Crystal record: In5P3S3 (Pmm2)

This crystal was modelled from In5As3S3 (Pmm2; itself a constructed crystal) by replacing As by Sb, then replacing Sb by P.

We optimised the atoms and lattice with plane-wave HSE06 in VASP, keeping the symmetry. We then ran SCAN (GPAW) on the result. For comparison we relaxed it with r2SCAN (VASP) and the machine-learned potential PET-OMat-S.

Computing times, on virtual CPUs of a shared Intel Xeon server
Method | k-points | One run
HSE06 (VASP) | 3×1×2 | not given
r2SCAN (VASP) | 6×2×4 | not given
SCAN (GPAW) | 6×2×4 | 4.2 min on 6 CPUs
TM (VASP) | 6×2×4 | not given
sX-LDA (VASP) | 3×1×2 | not given
PET-OMat-S | n/a | under 1 s on 1 CPU
One run is the wall time to compute the 11-atom cell from scratch, at fixed geometry with those k-points, plus any analysis of its bands, orbitals and charges, which differs between methods. Semilocal runs correct the energies, forces and stresses of HSE06 (VASP) for a coarse k-mesh, and a single run's time leaves them out.

The formation energy's elemental references include orthorhombic P and the S8 molecule. Optical values are for the mean permittivity over polarisations, from direct transitions, broadened by 0.1 eV or more, and lack excitons, local fields and phonons. They have a k-mesh of their own (10×4×6), which can leave them a few per cent off. For HSE06 they come from its own bands, often on a coarser mesh. The onset of absorption is not the band gap. In tests on known crystals, it was typically 23% too low in PBEsol and 8% too low in r2SCAN, but 9% too high with the hybrid HSE06. In tests on transparent crystals, the index at 589 nm was typically 11% too high in PBEsol and 6% too high in r2SCAN, and 3 or 4% off with the hybrid HSE06. The HSE06 k-mesh is coarse, which can put its gap about 0.1 eV off.

The crystal is orthorhombic (Pmm2). Its primitive cell in POSCAR format:
In5P3S3
1.0
0 4.101 0
0 0 12.2802
5.8545 0 0
S P In
3 3 5
Direct
0 0.5 0.7779
0.5 0.3387 0.2764
0.5 0.6613 0.2764
0.5 0 0.2649
0 0.1727 0.7682
0 0.8273 0.7682
0 0 0.0093
0 0.3431 0.0202
0 0.6569 0.0202
0.5 0.1699 0.5141
0.5 0.8301 0.5141

Property | HSE06 | r2SCAN | PET-OMat-S | SCAN
Band gap (eV) | 1.80 | 1.16 | n/a | 1.09
Formation energy (eV/atom) | −0.461 | −0.521 | −0.366 | n/a
Volume per atom (Å³) | 26.80 | 26.73 | 27.66 | n/a
Onset of strong absorption (10 per μm), in eV | 3.20 | 2.71 | n/a | n/a
Reflectance at 589 nm (%) | 23.2 | 25.8 | n/a | n/a
Refractive index at 589 nm | 2.86 | 3.05 | n/a | n/a

In HSE06 the gap is direct; the valence edge is mainly P p; the conduction edge is mainly In s and P s. Local-orbital LDA in the program SIESTA disagrees on the band gap, giving 0.59 eV.

At 0 K, PET-OMat-S finds no imaginary vibration in a supercell of 44 atoms.